Relaxed structures from a DFT study of an adlayer of atomic P on Si-terminated Mo3Si(110)

They can include metastable forms and reference structures, such as a clean host or a free molecule. Learned potentials proposed many of the starting structures, and made any amorphous part.

A slab (Mo48P25Si24), relaxed in rev-vdW-DF2 with the first 32 atoms held:
97
Lattice="11.9807 0 0 -3.9936 11.2955 0 0 0 22.5" pbc="T T F"
Si 5.99 0 6
Si 9.984 1.412 6
Si 1.997 2.824 6
Si 5.99 4.236 6
Si -1.997 5.648 6
Si 1.997 7.06 6
Si 5.99 8.472 6
Si -1.997 9.884 6
Mo 0.499 0.706 6.865
Mo 3.494 0.706 6.865
Mo -0.499 3.53 6.865
Mo 8.486 3.53 6.865
Mo 4.493 6.354 6.865
Mo 7.488 6.354 6.865
Mo 0.499 9.178 6.865
Mo 3.494 9.178 6.865
Mo 7.987 0.706 7.729
Mo 5.99 2.118 7.729
Mo 3.994 3.53 7.729
Mo 1.997 4.942 7.729
Mo 0 6.354 7.729
Mo -1.997 7.766 7.729
Mo 7.987 9.178 7.729
Mo 5.99 10.589 7.729
Mo 1.498 2.118 8.594
Mo 10.483 2.118 8.594
Mo 6.489 4.942 8.594
Mo 9.485 4.942 8.594
Mo 2.496 7.766 8.594
Mo 5.491 7.766 8.594
Mo -1.498 10.589 8.594
Mo 1.498 10.589 8.594
Si 11.954 0.014 9.442
Si 4 1.435 9.426
Si 3.973 5.644 9.441
Si 7.976 7.04 9.425
Si 0.009 8.455 9.401
Si 4 9.882 9.443
Si 8.016 2.855 9.489
Si -0.007 4.222 9.49
Mo 9.428 0.644 10.343
Mo 6.575 0.788 10.28
Mo 5.448 3.519 10.332
Mo 1.497 6.255 10.329
Mo -1.475 6.402 10.292
Mo -2.567 9.128 10.258
Mo 6.493 9.228 10.309
Mo 2.548 3.605 10.359
Mo 1.983 0.687 11.077
Mo 5.938 6.33 11.063
Mo 3.969 7.757 11.148
Mo 1.992 9.208 11.083
Mo -0.017 10.57 11.08
Mo 0.029 2.123 11.173
Mo 7.963 4.957 11.2
Mo 9.998 3.541 11.268
Mo -0.412 7.89 12.028
Mo 4.417 2.015 12.125
Mo 8.34 7.647 12.122
Mo 7.558 2.246 12.315
Mo 0.368 4.799 12.312
Mo 7.573 10.533 12.263
Mo 4.395 10.491 12.395
Si 5.974 0.137 12.594
Mo 3.602 5.167 12.588
Si 10.112 1.278 12.739
Si 1.828 7.048 12.659
Si 5.961 8.444 12.678
Si -1.947 9.688 12.671
Si 2.154 3.045 12.84
Si 5.926 4.203 12.775
Si -1.855 5.815 12.764
P 3.147 0.373 13.328
P 0.814 0.951 13.351
P 9.224 3.419 13.634
P 7.67 5.939 13.608
P 2.906 9.052 13.58
P 4.827 6.852 13.845
P 8.283 8.817 14.21
P 7.831 0.728 14.33
P 1.102 10.161 14.322
P 0.102 3.457 14.395
P 6.042 10.25 14.357
P -0.258 8.344 14.538
P 4.831 2.12 14.623
P 6.746 3.236 14.656
P -0.088 5.573 14.721
P 2.203 6.199 14.756
P 10.295 2.007 14.944
P 9.263 5.202 14.926
P 2.073 2.694 15.147
P 3.497 4.445 15.055
P -1.918 9.749 15.08
P 6.341 6.353 15.381
P 3.617 7.922 15.378
P 5.878 0.426 15.697
P 6.817 8.48 15.832

A slab (Mo48P25Si24), relaxed in rev-vdW-DF2 with the first 32 atoms held:
97
Lattice="11.9807 0 0 -3.9936 11.2955 0 0 0 22.5" pbc="T T F"
Si 5.99 0 6
Si 9.984 1.412 6
Si 1.997 2.824 6
Si 5.99 4.236 6
Si -1.997 5.648 6
Si 1.997 7.06 6
Si 5.99 8.472 6
Si -1.997 9.884 6
Mo 0.499 0.706 6.865
Mo 3.494 0.706 6.865
Mo -0.499 3.53 6.865
Mo 8.486 3.53 6.865
Mo 4.493 6.354 6.865
Mo 7.488 6.354 6.865
Mo 0.499 9.178 6.865
Mo 3.494 9.178 6.865
Mo 7.987 0.706 7.729
Mo 5.99 2.118 7.729
Mo 3.994 3.53 7.729
Mo 1.997 4.942 7.729
Mo 0 6.354 7.729
Mo -1.997 7.766 7.729
Mo 7.987 9.178 7.729
Mo 5.99 10.589 7.729
Mo 1.498 2.118 8.594
Mo 10.483 2.118 8.594
Mo 6.489 4.942 8.594
Mo 9.485 4.942 8.594
Mo 2.496 7.766 8.594
Mo 5.491 7.766 8.594
Mo -1.498 10.589 8.594
Mo 1.498 10.589 8.594
Si 4.008 1.403 9.431
Si -0.014 4.22 9.425
Si 0.024 8.5 9.441
Si 8.001 2.838 9.459
Si 4.012 5.667 9.454
Si 7.952 7.068 9.459
Si 4.002 9.875 9.47
Si 7.975 11.293 9.455
Mo -1.463 6.401 10.245
Mo 6.554 0.736 10.3
Mo 5.435 3.509 10.28
Mo 2.535 3.613 10.251
Mo 1.467 6.265 10.276
Mo -2.569 9.15 10.297
Mo 9.455 0.62 10.353
Mo 6.517 9.277 10.365
Mo 1.987 0.777 11.086
Mo -0.055 2.121 11.087
Mo 3.908 7.76 11.125
Mo 9.95 3.54 11.16
Mo 7.952 5.002 11.201
Mo 5.944 6.419 11.213
Mo 1.988 9.237 11.223
Mo -0.024 10.641 11.166
Mo -0.411 7.846 12.07
Mo 4.448 2.086 12.198
Mo 7.489 2.203 12.178
Mo 0.401 4.75 12.211
Mo 3.471 5.05 12.338
Mo 8.507 7.64 12.257
Mo 4.586 10.475 12.54
Mo 7.679 10.763 12.488
Si 2.016 2.941 12.562
Si 6.1 0.011 12.732
Si 10.043 1.432 12.744
Si 5.938 4.242 12.684
Si -1.786 5.626 12.687
Si 1.819 6.866 12.683
Si -1.914 9.802 12.669
Si 6.193 8.528 12.807
P 8.833 3.682 13.422
P 3.563 0.237 13.532
P 1.347 0.859 13.526
P 3.599 8.567 13.461
P 4.963 6.528 13.563
P 0.937 9.071 13.623
P 7.913 5.839 13.828
P -1.646 7.688 14.121
P 5.943 2.244 14.283
P 3.646 3.375 14.293
P 0.004 3.493 14.315
P 8.166 9.153 14.279
P 7.951 0.811 14.363
P 0.503 5.532 14.732
P 2.794 5.691 14.816
P 6.142 5.095 14.882
P 5.842 0.049 15.016
P 11.153 0.077 15.023
P 10.076 2.132 14.995
P 9.805 5.738 15.039
P 2.303 7.987 15.12
P 5.254 10.244 15.095
P 1.698 2.353 15.158
P 6.429 8.277 15.248
P -1.841 9.592 15.19

A slab (Mo48P25Si24), relaxed in rev-vdW-DF2 with the first 32 atoms held:
97
Lattice="11.9807 0 0 -3.9936 11.2955 0 0 0 22.5" pbc="T T F"
Si 5.99 0 6
Si 9.984 1.412 6
Si 1.997 2.824 6
Si 5.99 4.236 6
Si -1.997 5.648 6
Si 1.997 7.06 6
Si 5.99 8.472 6
Si -1.997 9.884 6
Mo 0.499 0.706 6.865
Mo 3.494 0.706 6.865
Mo -0.499 3.53 6.865
Mo 8.486 3.53 6.865
Mo 4.493 6.354 6.865
Mo 7.488 6.354 6.865
Mo 0.499 9.178 6.865
Mo 3.494 9.178 6.865
Mo 7.987 0.706 7.729
Mo 5.99 2.118 7.729
Mo 3.994 3.53 7.729
Mo 1.997 4.942 7.729
Mo 0 6.354 7.729
Mo -1.997 7.766 7.729
Mo 7.987 9.178 7.729
Mo 5.99 10.589 7.729
Mo 1.498 2.118 8.594
Mo 10.483 2.118 8.594
Mo 6.489 4.942 8.594
Mo 9.485 4.942 8.594
Mo 2.496 7.766 8.594
Mo 5.491 7.766 8.594
Mo -1.498 10.589 8.594
Mo 1.498 10.589 8.594
Si 3.998 1.425 9.403
Si 7.999 2.809 9.422
Si 0.01 8.474 9.416
Si 11.962 0.013 9.46
Si 0.017 4.226 9.46
Si 4.005 5.69 9.503
Si 7.96 7.07 9.452
Si 4.006 9.875 9.487
Mo -1.452 6.398 10.243
Mo 9.482 0.637 10.33
Mo 6.538 0.724 10.308
Mo 5.443 3.517 10.264
Mo 2.525 3.626 10.315
Mo 1.47 6.307 10.342
Mo -2.6 9.119 10.317
Mo 6.545 9.249 10.329
Mo 1.984 0.696 11.012
Mo 7.967 4.968 11.033
Mo 10.004 3.531 11.12
Mo -0.046 10.584 11.059
Mo 0.042 2.134 11.233
Mo 3.951 7.822 11.244
Mo 1.957 9.219 11.175
Mo 5.99 6.361 11.267
Mo 4.498 1.998 12.089
Mo 7.605 2.217 12.082
Mo -0.461 7.891 12.086
Mo 3.562 5.144 12.343
Mo 0.442 4.845 12.383
Mo 8.49 7.523 12.407
Mo 4.376 10.637 12.385
Mo 7.522 10.745 12.466
Si -1.833 5.661 12.582
Si 2.156 3.008 12.711
Si 6.014 4.05 12.718
Si 6.101 8.526 12.711
Si -2.076 9.775 12.687
Si 5.981 0.064 12.807
Si 10.015 1.503 12.772
Si 1.899 6.975 12.824
P 3.188 0.4 13.286
P 8.824 3.814 13.349
P 0.984 1.04 13.456
P 0.791 9.357 13.506
P 3.71 8.692 13.594
P 5.266 6.162 13.66
P -1.666 7.69 14.221
P 7.682 1.161 14.325
P 8.233 5.827 14.274
P -0.129 3.652 14.481
P 4.864 2.369 14.552
P 7.937 9.103 14.568
P 9.892 2.641 14.94
P 2.723 2.899 14.94
P 2.991 5.088 14.949
P 0.763 5.563 14.911
P 5.356 7.984 14.893
P 2.036 8.158 14.907
P 6.893 11.051 14.89
P 6.331 4.743 14.951
P 4.717 10.621 14.981
P -1.911 9.737 15.05
P 5.697 0.417 15.187
P 0.77 1.967 15.634
P 9.769 6.209 15.763

A slab (Mo48P25Si24), relaxed in rev-vdW-DF2 with the first 32 atoms held:
97
Lattice="11.9807 0 0 -3.9936 11.2955 0 0 0 22.5" pbc="T T F"
Si 5.99 0 6
Si 9.984 1.412 6
Si 1.997 2.824 6
Si 5.99 4.236 6
Si -1.997 5.648 6
Si 1.997 7.06 6
Si 5.99 8.472 6
Si -1.997 9.884 6
Mo 0.499 0.706 6.865
Mo 3.494 0.706 6.865
Mo -0.499 3.53 6.865
Mo 8.486 3.53 6.865
Mo 4.493 6.354 6.865
Mo 7.488 6.354 6.865
Mo 0.499 9.178 6.865
Mo 3.494 9.178 6.865
Mo 7.987 0.706 7.729
Mo 5.99 2.118 7.729
Mo 3.994 3.53 7.729
Mo 1.997 4.942 7.729
Mo 0 6.354 7.729
Mo -1.997 7.766 7.729
Mo 7.987 9.178 7.729
Mo 5.99 10.589 7.729
Mo 1.498 2.118 8.594
Mo 10.483 2.118 8.594
Mo 6.489 4.942 8.594
Mo 9.485 4.942 8.594
Mo 2.496 7.766 8.594
Mo 5.491 7.766 8.594
Mo -1.498 10.589 8.594
Mo 1.498 10.589 8.594
Si 3.983 1.402 9.44
Si -0.019 4.231 9.432
Si 0.001 8.469 9.433
Si 3.996 9.867 9.441
Si 7.998 2.844 9.47
Si 4.015 5.656 9.466
Si 7.966 7.04 9.488
Si -3.988 11.29 9.453
Mo 9.454 0.617 10.294
Mo 6.554 0.731 10.306
Mo 5.438 3.475 10.336
Mo 2.537 3.602 10.253
Mo 1.464 6.273 10.274
Mo -1.44 6.409 10.315
Mo -2.567 9.123 10.271
Mo 6.504 9.272 10.348
Mo -0.045 2.112 11.067
Mo 3.969 7.753 11.138
Mo 1.981 9.177 11.104
Mo -0.018 10.573 11.139
Mo 1.976 0.698 11.216
Mo 9.979 3.566 11.18
Mo 5.976 6.388 11.227
Mo 7.97 4.985 11.285
Mo 4.373 1.99 12.148
Mo 7.564 2.194 12.191
Mo 0.436 4.737 12.265
Mo 8.431 7.734 12.264
Mo -0.367 7.88 12.26
Mo 4.44 10.478 12.337
Mo 3.488 5.022 12.431
Mo 7.546 10.789 12.409
Si 2.002 2.87 12.51
Si 9.98 1.386 12.601
Si 1.879 6.894 12.616
Si -2.014 9.8 12.606
Si 5.909 0.073 12.703
Si 5.91 4.123 12.696
Si -1.749 5.692 12.742
Si 6.061 8.596 12.784
P 3.168 8.778 13.278
P 9.083 3.436 13.543
P 5.056 6.429 13.535
P 1.42 0.627 13.654
P 7.901 5.886 13.738
P 0.308 10.003 13.687
P 7.33 0.848 14.281
P 0.085 3.453 14.319
P -1.877 7.761 14.318
P 7.927 9.175 14.344
P 3.427 3.38 14.351
P 6.645 3.058 14.614
P 10.798 0.349 14.727
P 4.789 1.718 14.653
P 0.642 5.497 14.702
P 0.441 7.975 14.709
P 2.912 5.729 14.907
P -1.716 10.256 14.895
P 4.802 10.685 14.912
P 9.73 5.614 15.015
P 5.927 8.302 15.126
P 1.666 2.266 15.242
P 10.242 2.491 15.239
P 6.324 6.069 15.291
P 2.743 8.06 15.258
